Relaxed crystal structures

NaBS2O8 (P2/c), relaxed in r2SCAN+rVV10:
{"group": "P2/c", "cell": {"a": 5.413, "b": 7.484, "c": 7.743, "beta": 108.88}, "sites": [["Na", "2e", 0, 0.0613, 0.25], ["B", "2f", 0.5, 0.5481, 0.25], ["S", "4g", 0.3658, 0.2741, 0.0063], ["O", "4g", 0.1568, 0.1523, 0.9951], ["O", "4g", 0.3189, 0.4444, 0.1027], ["O", "4g", 0.3218, 0.3374, 0.8105], ["O", "4g", 0.3721, 0.212, 0.4107]]}

B2S2O9 (C2), relaxed in r2SCAN+rVV10:
{"group": "C2", "cell": {"a": 7.769, "b": 4.151, "c": 8.459, "beta": 95.16}, "sites": [["S", "4c", 0.1679, 0, 0.7291], ["B", "4c", 0.0019, 0.4986, 0.8536], ["O", "2a", 0, 0.6434, 0], ["O", "4c", 0.1321, 0.2315, 0.8615], ["O", "4c", 0.0361, 0.7327, 0.7253], ["O", "4c", 0.334, 0.8372, 0.792], ["O", "4c", 0.1685, 0.1485, 0.5798]]}

VO(SO4) (P4/n), relaxed in r2SCAN+rVV10:
{"group": "P4/n", "origin": 2, "cell": {"a": 6.127, "c": 3.989}, "sites": [["V", "2c", 0.25, 0.25, 0.2101], ["S", "2b", 0.25, 0.75, 0.5], ["O", "2c", 0.25, 0.25, 0.8096], ["O", "8g", 0.5638, 0.3134, 0.288]]}

KAl(SO4)2 (P-3), relaxed in r2SCAN+rVV10:
{"group": "P-3", "cell": {"a": 4.701, "c": 7.751}, "sites": [["K", "1a", 0, 0, 0], ["Al", "1b", 0, 0, 0.5], ["S", "2d", "1/3", "2/3", 0.2909], ["O", "2d", "1/3", "2/3", 0.1042], ["O", "6g", 0.2846, 0.3482, 0.3557]]}

B4O5S (P21/m), relaxed in r2SCAN+rVV10:
{"group": "P2_1/m", "cell": {"a": 4.374, "b": 7.807, "c": 7.116, "beta": 96.79}, "sites": [["B", "4f", 0.1272, 0.563, 0.2388], ["B", "4f", 0.6144, 0.4102, 0.1957], ["O", "4f", 0.9244, 0.4336, 0.1931], ["O", "4f", 0.4242, 0.5494, 0.2002], ["O", "2e", 0.4925, 0.25, 0.1938], ["S", "2e", 0.9954, 0.75, 0.3661]]}

Si2B3O4S3 (C2/m), relaxed in r2SCAN+rVV10:
{"group": "C2/m", "cell": {"a": 5.274, "b": 9.136, "c": 13.962, "beta": 97.23}, "sites": [["Si", "8j", 0.0388, 0.3333, 0.1163], ["O", "4g", 0, 0.3334, 0], ["O", "4i", 0.5428, 0, 0.1546], ["O", "8j", 0.3059, 0.2544, 0.1546], ["S", "4i", 0.126, 0, 0.3776], ["S", "8j", 0.1262, 0.3333, 0.3788], ["B", "4i", 0.4795, 0, 0.4387], ["B", "8j", 0.4796, 0.3337, 0.4387]]}

B32O27S14 (P1), relaxed in r2SCAN+rVV10:
{"group": "P1", "cell": {"a": 7.806, "b": 7.808, "c": 15.839, "alpha": 90.03, "beta": 90.04, "gamma": 120.01}, "sites": [["B", "1a", 0, 0.3333, 0], ["B", "1a", 0.6668, 0.6668, 0.0005], ["B", "1a", 0.3335, 0.0001, -0.0006], ["B", "1a", 0.3334, 0.3315, 0.0001], ["B", "1a", 0.6668, -0.0019, -0.0004], ["B", "1a", 0.0001, 0.6649, 0.0001], ["O", "1a", 0.2667, 0.1324, -0.0003], ["O", "1a", 0.9333, 0.4657, 0.0001], ["O", "1a", 0.6, 0.799, 0.0002], ["O", "1a", 0.8679, 0.1323, -0.0002], ["O", "1a", 0.5346, 0.4657, 0.0011], ["O", "1a", 0.2013, 0.7991, -0.001], ["O", "1a", 0.868, 0.7337, 0.0008], ["O", "1a", 0.5347, 0.067, -0.0012], ["O", "1a", 0.2011, 0.4002, 0.0003], ["B", "1a", 0.2362, 0.4512, 0.1799], ["B", "1a", 0.9029, 0.7841, 0.1802], ["B", "1a", 0.5691, 0.1174, 0.18], ["B", "1a", 0.5693, 0.4499, 0.1822], ["B", "1a", 0.9028, 0.1166, 0.1816], ["B", "1a", 0.2362, 0.7833, 0.1763], ["O", "1a", 0.9693, 0.9835, 0.184], ["O", "1a", 0.303, 0.6508, 0.1785], ["O", "1a", 0.6357, 0.3167, 0.1845], ["O", "1a", 0.3688, 0.9838, 0.1756], ["O", "1a", 0.7024, 0.6503, 0.1814], ["O", "1a", 0.0356, 0.3171, 0.1806], ["O", "1a", 0.3688, 0.3834, 0.1814], ["O", "1a", 0.7021, 0.0499, 0.1805], ["O", "1a", 0.0356, 0.7165, 0.1759], ["B", "1a", 0.2353, 0.4501, 0.8199], ["B", "1a", 0.9014, 0.7833, 0.8197], ["B", "1a", 0.5684, 0.1171, 0.8201], ["B", "1a", 0.5685, 0.4492, 0.8236], ["B", "1a", 0.9016, 0.1158, 0.8175], ["B", "1a", 0.235, 0.7825, 0.8186], ["O", "1a", 0.9679, 0.9825, 0.815], ["O", "1a", 0.3016, 0.6495, 0.8163], ["O", "1a", 0.6353, 0.3167, 0.8215], ["O", "1a", 0.3678, 0.983, 0.8195], ["O", "1a", 0.701, 0.6498, 0.8241], ["O", "1a", 0.0348, 0.3162, 0.8185], ["O", "1a", 0.3679, 0.3824, 0.8243], ["O", "1a", 0.7011, 0.0493, 0.8184], ["O", "1a", 0.0343, 0.7158, 0.8194], ["B", "1a", -0.0515, -0.0717, 0.4464], ["B", "1a", 0.091, 0.3561, 0.4465], ["B", "1a", 0.2342, 0.7851, 0.4463], ["B", "1a", 0.3767, 0.2135, 0.4462], ["B", "1a", 0.5202, 0.6426, 0.4464], ["B", "1a", 0.6632, 0.0708, 0.4463], ["B", "1a", 0.8058, 0.4992, 0.4462], ["B", "1a", -0.0509, -0.0716, 0.5537], ["B", "1a", 0.0914, 0.3568, 0.5537], ["B", "1a", 0.2345, 0.7854, 0.5536], ["B", "1a", 0.377, 0.2136, 0.5536], ["B", "1a", 0.5203, 0.6428, 0.5537], ["B", "1a", 0.663, 0.0707, 0.5536], ["B", "1a", 0.8063, 0.4996, 0.5536], ["S", "1a", 0.2814, 0.594, 0.3925], ["S", "1a", 0.4249, 0.0232, 0.3923], ["S", "1a", 0.5674, 0.4517, 0.3924], ["S", "1a", 0.7103, 0.8802, 0.3919], ["S", "1a", 0.8532, 0.3086, 0.3919], ["S", "1a", -0.0042, 0.7376, 0.3923], ["S", "1a", 0.1387, 0.166, 0.3919], ["S", "1a", 0.6155, 0.2614, 0.6075], ["S", "1a", 0.4727, 0.8333, 0.608], ["S", "1a", 0.3298, 0.4046, 0.6076], ["S", "1a", 0.187, -0.0241, 0.608], ["S", "1a", 0.0442, 0.5474, 0.608], ["S", "1a", 0.9012, 0.1188, 0.6078], ["S", "1a", 0.7587, 0.6902, 0.6076]]}

Si2B15O13S9 (P-1), relaxed in r2SCAN+rVV10:
{"group": "P-1", "cell": {"a": 9.103, "b": 9.102, "c": 14.334, "alpha": 89.66, "beta": 90.59, "gamma": 120}, "sites": [["Si", "2i", 0.337, 0.6674, 0.125], ["Si", "2i", 0.6684, 0.3342, 0.0987], ["O", "2i", 0.3373, 0.6665, 0.0131], ["O", "2i", 0.193, 0.4826, 0.1615], ["O", "2i", 0.5223, 0.7091, 0.1624], ["O", "2i", 0.2961, 0.8118, 0.1601], ["O", "2i", 0.4855, 0.1885, 0.1361], ["O", "2i", 0.7087, 0.5192, 0.1345], ["O", "2i", 0.816, 0.2957, 0.1328], ["O", "2i", 0.1879, 0.0016, 0.1522], ["O", "2i", 0.003, 0.1849, 0.1504], ["O", "2i", 0.8199, 0.8168, 0.1522], ["O", "2i", 0.3016, 0.2989, 0.1458], ["O", "2i", 0.7056, 0.0014, 0.1445], ["O", "2i", 0.0031, 0.7029, 0.1453], ["B", "2i", 0.1637, 0.3211, 0.1529], ["B", "2i", 0.6836, 0.8413, 0.1534], ["B", "2i", 0.1634, 0.8408, 0.1529], ["B", "2i", 0.325, 0.1612, 0.1451], ["B", "2i", 0.8421, 0.6796, 0.1444], ["B", "2i", 0.8433, 0.1624, 0.143], ["B", "2i", -0.0009, 0.0001, 0.4406], ["B", "2i", 0.3325, -0.0003, 0.4406], ["B", "2i", 0.6656, 0.0002, 0.441], ["B", "2i", -0.0006, 0.3339, 0.4404], ["B", "2i", 0.3327, 0.3336, 0.4412], ["B", "2i", 0.6658, 0.3334, 0.4401], ["B", "2i", -0.001, 0.6664, 0.4411], ["B", "2i", 0.3324, 0.6667, 0.4413], ["B", "2i", 0.6653, 0.6666, 0.4404], ["S", "2i", 0.1099, 0.2227, 0.3825], ["S", "2i", 0.4421, 0.2222, 0.3821], ["S", "2i", 0.7761, 0.2222, 0.3819], ["S", "2i", 0.1094, 0.5563, 0.3823], ["S", "2i", 0.442, 0.5552, 0.3824], ["S", "2i", 0.7763, 0.5562, 0.382], ["S", "2i", 0.109, 0.8884, 0.3825], ["S", "2i", 0.443, 0.8889, 0.3824], ["S", "2i", 0.7757, 0.8894, 0.3824]]}

Si2B11O10S7 (P-3), relaxed in r2SCAN+rVV10:
{"group": "P-3", "cell": {"a": 8.015, "c": 14.061}, "sites": [["Si", "2d", "1/3", "2/3", 0.1077], ["Si", "2d", "1/3", "2/3", 0.8794], ["O", "2d", "1/3", "2/3", -0.0063], ["B", "2c", 0, 0, 0.1346], ["B", "6g", 0.319, 0.3157, 0.1451], ["O", "6g", 0.1245, 0.1946, 0.1338], ["O", "6g", 0.3881, 0.5096, 0.1451], ["O", "6g", 0.4464, 0.2509, 0.1563], ["B", "2c", 0, 0, 0.4395], ["B", "6g", 0.1429, 0.4289, 0.4394], ["B", "6g", 0.4291, 0.2857, 0.4398], ["S", "2d", "1/3", "2/3", 0.3796], ["S", "6g", 0.4764, 0.0952, 0.3798], ["S", "6g", 0.1909, 0.2382, 0.3801]]}

Si4B28O29S14 (P3), relaxed in r2SCAN+rVV10:
{"group": "P3", "cell": {"a": 7.924, "c": 17.189}, "sites": [["Si", "1b", "1/3", "2/3", 0.088], ["Si", "1b", "1/3", "2/3", 0.9011], ["O", "1b", "1/3", "2/3", 0.9947], ["Si", "1c", "2/3", "1/3", 0.9152], ["Si", "1c", "2/3", "1/3", 0.1018], ["O", "1c", "2/3", "1/3", 0.0084], ["B", "1a", 0, 0, 0.1243], ["B", "3d", 0.3199, 0.3168, 0.1261], ["O", "3d", 0.1215, 0.1974, 0.1241], ["O", "3d", 0.3947, 0.5128, 0.119], ["O", "3d", 0.4448, 0.2463, 0.1323], ["B", "1a", 0, 0, 0.8915], ["B", "3d", 0.6806, 0.684, 0.8825], ["O", "3d", 0.8774, 0.8029, 0.8922], ["O", "3d", 0.6057, 0.4875, 0.8842], ["O", "3d", 0.556, 0.7537, 0.8715], ["B", "1a", 0, 0, 0.2987], ["B", "1b", "1/3", "2/3", 0.296], ["B", "1c", "2/3", "1/3", 0.2954], ["B", "3d", 0.6664, 0.666, 0.2956], ["O", "3d", 0.8633, 0.8033, 0.2978], ["O", "3d", 0.5305, 0.1367, 0.2951], ["O", "3d", 0.1964, 0.47, 0.2956], ["B", "1a", 0, 0, 0.5415], ["B", "3d", 0.1431, 0.4284, 0.5415], ["B", "3d", 0.4283, 0.2856, 0.5415], ["B", "1a", 0, 0, 0.6404], ["B", "3d", 0.1434, 0.429, 0.6403], ["B", "3d", 0.4287, 0.2862, 0.6403], ["S", "1b", "1/3", "2/3", 0.4922], ["S", "3d", 0.476, 0.0951, 0.4924], ["S", "3d", 0.1904, 0.238, 0.4919], ["S", "1c", "2/3", "1/3", 0.6896], ["S", "3d", 0.5236, 0.9049, 0.6897], ["S", "3d", 0.8092, 0.7617, 0.6895]]}

Si4B28O29S14 (P1), relaxed in r2SCAN+rVV10:
{"group": "P1", "cell": {"a": 7.927, "b": 7.925, "c": 17.115, "alpha": 90.04, "beta": 92.19, "gamma": 119.97}, "sites": [["Si", "1a", 0.3416, 0.6687, 0.0887], ["Si", "1a", 0.3306, 0.6777, 0.9018], ["Si", "1a", 0.6653, 0.3376, 0.9191], ["Si", "1a", 0.6773, 0.3298, 0.1064], ["O", "1a", 0.3346, 0.6925, 0.9957], ["O", "1a", 0.668, 0.3215, 0.0125], ["B", "1a", 0.0129, -0.002, 0.1297], ["B", "1a", 0.331, 0.3155, 0.1246], ["B", "1a", 0.6961, 0.0011, 0.1329], ["B", "1a", 0.0098, 0.679, 0.1284], ["O", "1a", 0.1335, 0.1956, 0.1282], ["O", "1a", 0.8156, 0.9221, 0.1313], ["O", "1a", 0.0883, 0.8765, 0.1258], ["O", "1a", 0.4022, 0.5066, 0.1083], ["O", "1a", 0.4992, 0.877, 0.1274], ["O", "1a", 0.129, 0.602, 0.1212], ["O", "1a", 0.4581, 0.2479, 0.1358], ["O", "1a", 0.7657, 0.1962, 0.1377], ["O", "1a", 0.8153, 0.5542, 0.1364], ["B", "1a", 0.9978, 1.0084, 0.8925], ["B", "1a", 0.6778, 0.6915, 0.8881], ["B", "1a", 0.3127, 1.005, 0.8794], ["B", "1a", 1.0004, 0.3278, 0.8855], ["O", "1a", 0.8758, 0.8117, 0.8955], ["O", "1a", 0.1944, 0.0826, 0.89], ["O", "1a", 0.9238, 0.1315, 0.8947], ["O", "1a", 0.6035, 0.4961, 0.8942], ["O", "1a", 0.5092, 0.1276, 0.8813], ["O", "1a", 0.8794, 0.4032, 0.8888], ["O", "1a", 0.5518, 0.7596, 0.875], ["O", "1a", 0.2431, 0.8106, 0.8676], ["O", "1a", 0.193, 0.4517, 0.8739], ["B", "1a", 0.1324, 0.2128, 0.2982], ["B", "1a", 0.4643, 0.8782, 0.2909], ["B", "1a", 0.7987, 0.5454, 0.2968], ["B", "1a", 0.7981, 0.8779, 0.2959], ["B", "1a", 0.4653, 0.2113, 0.2945], ["B", "1a", 0.1325, 0.5453, 0.2953], ["O", "1a", 0.9951, 0.0158, 0.2968], ["O", "1a", 0.3286, 0.2714, 0.297], ["O", "1a", 0.0737, 0.3498, 0.3001], ["O", "1a", 0.662, 0.349, 0.2964], ["O", "1a", 0.9958, 0.6054, 0.2961], ["O", "1a", 0.7399, 0.6826, 0.2994], ["O", "1a", 0.3282, 0.6816, 0.2905], ["O", "1a", 0.6615, 0.9379, 0.2913], ["O", "1a", 0.4056, 0.0151, 0.2922], ["B", "1a", 0.9691, 0.9814, 0.5409], ["B", "1a", 0.1116, 0.4101, 0.5407], ["B", "1a", 0.2543, 0.8387, 0.5406], ["B", "1a", 0.398, 0.2678, 0.5409], ["B", "1a", 0.5405, 0.6957, 0.5406], ["B", "1a", 0.6837, 0.1251, 0.5408], ["B", "1a", 0.826, 0.5531, 0.5407], ["B", "1a", 0.9801, 0.9873, 0.6404], ["B", "1a", 0.1232, 0.4162, 0.6401], ["B", "1a", 0.2656, 0.8441, 0.64], ["B", "1a", 0.409, 0.2737, 0.6403], ["B", "1a", 0.551, 0.7015, 0.64], ["B", "1a", 0.6941, 0.1303, 0.6402], ["B", "1a", 0.8372, 0.5585, 0.6401], ["S", "1a", 0.2966, 0.6454, 0.4913], ["S", "1a", 0.44, 0.0744, 0.4915], ["S", "1a", 0.5824, 0.5024, 0.4909], ["S", "1a", 0.7257, 0.9313, 0.4914], ["S", "1a", 0.8684, 0.3599, 0.491], ["S", "1a", 0.0109, 0.7884, 0.491], ["S", "1a", 0.1541, 0.2168, 0.4915], ["S", "1a", 0.6523, 0.3238, 0.6899], ["S", "1a", 0.5092, 0.895, 0.6896], ["S", "1a", 0.3667, 0.4667, 0.6899], ["S", "1a", 0.2239, 0.0377, 0.6895], ["S", "1a", 0.0805, 0.6089, 0.6896], ["S", "1a", 0.938, 0.181, 0.6897], ["S", "1a", 0.7946, 0.7518, 0.6897]]}

BeSO4 (I-4), relaxed in r2SCAN+rVV10:
{"group": "I-4", "cell": {"a": 4.421, "c": 6.911}, "sites": [["Be", "2c", 0, 0.5, 0.25], ["S", "2a", 0, 0, 0], ["O", "8g", 0.1462, 0.2334, 0.1201]]}

Si2B11O10S7 (P-3), relaxed in r2SCAN:
{"group": "P-3", "cell": {"a": 8.031, "c": 14.787}, "sites": [["Si", "2d", "1/3", "2/3", 0.0976], ["Si", "2d", "1/3", "2/3", 0.8802], ["O", "2d", "1/3", "2/3", -0.011], ["B", "2c", 0, 0, 0.1408], ["B", "6g", 0.3193, 0.317, 0.1426], ["O", "6g", 0.1243, 0.1942, 0.1397], ["O", "6g", 0.387, 0.5093, 0.1332], ["O", "6g", 0.448, 0.2548, 0.1546], ["B", "2c", 0, 0, 0.4425], ["B", "6g", 0.1428, 0.4288, 0.4424], ["B", "6g", 0.4289, 0.2857, 0.4427], ["S", "2d", "1/3", "2/3", 0.3856], ["S", "6g", 0.4763, 0.0953, 0.3858], ["S", "6g", 0.1908, 0.2382, 0.386]]}

Si2B11O10S7 (P-1), relaxed in r2SCAN+rVV10:
{"group": "P-1", "cell": {"a": 8.022, "b": 8.017, "c": 14.235, "alpha": 85.84, "beta": 87.29, "gamma": 120.08}, "sites": [["Si", "2i", 0.1786, 0.1649, 0.1104], ["Si", "2i", 0.7994, 0.799, 0.1152], ["O", "2i", 0.2147, 0.1825, -0.0029], ["O", "2i", 0.9562, 0.0067, 0.1464], ["O", "2i", 0.585, 0.725, 0.1657], ["O", "2i", 0.8773, 0.6518, 0.1419], ["O", "2i", 0.2368, 0.3768, 0.1407], ["O", "2i", 0.3115, 0.0863, 0.1551], ["O", "2i", 0.2727, 0.6886, 0.1483], ["O", "2i", 0.9642, 0.4098, 0.1316], ["O", "2i", 0.5558, 0.001, 0.1508], ["O", "2i", 0.6361, 0.3319, 0.1312], ["B", "2i", 0.1591, 0.4938, 0.1408], ["B", "2i", 0.5014, 0.1378, 0.1459], ["B", "2i", 0.4676, 0.8024, 0.1559], ["B", "2i", 0.8276, 0.4641, 0.1354], ["B", "2i", 0.0118, 0.0136, 0.4399], ["B", "2i", 0.1548, 0.442, 0.4398], ["B", "2i", 0.2969, 0.8708, 0.4399], ["B", "2i", 0.4404, 0.2998, 0.4399], ["B", "2i", 0.5841, 0.7284, 0.4399], ["B", "2i", 0.7265, 0.1561, 0.4399], ["B", "2i", 0.8692, 0.5857, 0.44], ["S", "2i", 0.3573, 0.6943, 0.3811], ["S", "2i", 0.4999, 0.1227, 0.3808], ["S", "2i", 0.643, 0.551, 0.3805], ["S", "2i", 0.7857, 0.9799, 0.3801], ["S", "2i", 0.9283, 0.4084, 0.3806], ["S", "2i", 0.0711, 0.8367, 0.38], ["S", "2i", 0.2142, 0.2652, 0.3804]]}

Si2B11O10S7 (P3), relaxed in r2SCAN+rVV10:
{"group": "P3", "cell": {"a": 8.015, "c": 14.189}, "sites": [["Si", "1b", "1/3", "2/3", 0.1278], ["Si", "1b", "1/3", "2/3", 0.902], ["O", "1b", "1/3", "2/3", 1.0148], ["Si", "1c", "2/3", "1/3", 0.109], ["Si", "1c", "2/3", "1/3", 0.8821], ["O", "1c", "2/3", "1/3", -0.0044], ["B", "1a", 0, 0, 0.1378], ["B", "3d", 0.3187, 0.315, 0.149], ["O", "3d", 0.1239, 0.1947, 0.138], ["O", "3d", 0.3847, 0.5064, 0.1638], ["O", "3d", 0.4471, 0.2507, 0.1449], ["B", "1a", 0, 0, 0.8511], ["B", "3d", 0.3194, 0.3167, 0.8543], ["O", "3d", 0.1237, 0.1949, 0.8522], ["O", "3d", 0.3882, 0.5092, 0.866], ["O", "3d", 0.4475, 0.2526, 0.8454], ["B", "1a", 0, 0, 0.4406], ["B", "3d", 0.1425, 0.4287, 0.4409], ["B", "3d", 0.4291, 0.2858, 0.4409], ["B", "1a", 0, 0, 0.5602], ["B", "3d", 0.1426, 0.4282, 0.5607], ["B", "3d", 0.4287, 0.2856, 0.5606], ["S", "1b", "1/3", "2/3", 0.3821], ["S", "3d", 0.4763, 0.0954, 0.3814], ["S", "3d", 0.1909, 0.2382, 0.3819], ["S", "1c", "2/3", "1/3", 0.6198], ["S", "3d", 0.524, 0.9049, 0.6197], ["S", "3d", 0.8099, 0.7621, 0.6198]]}
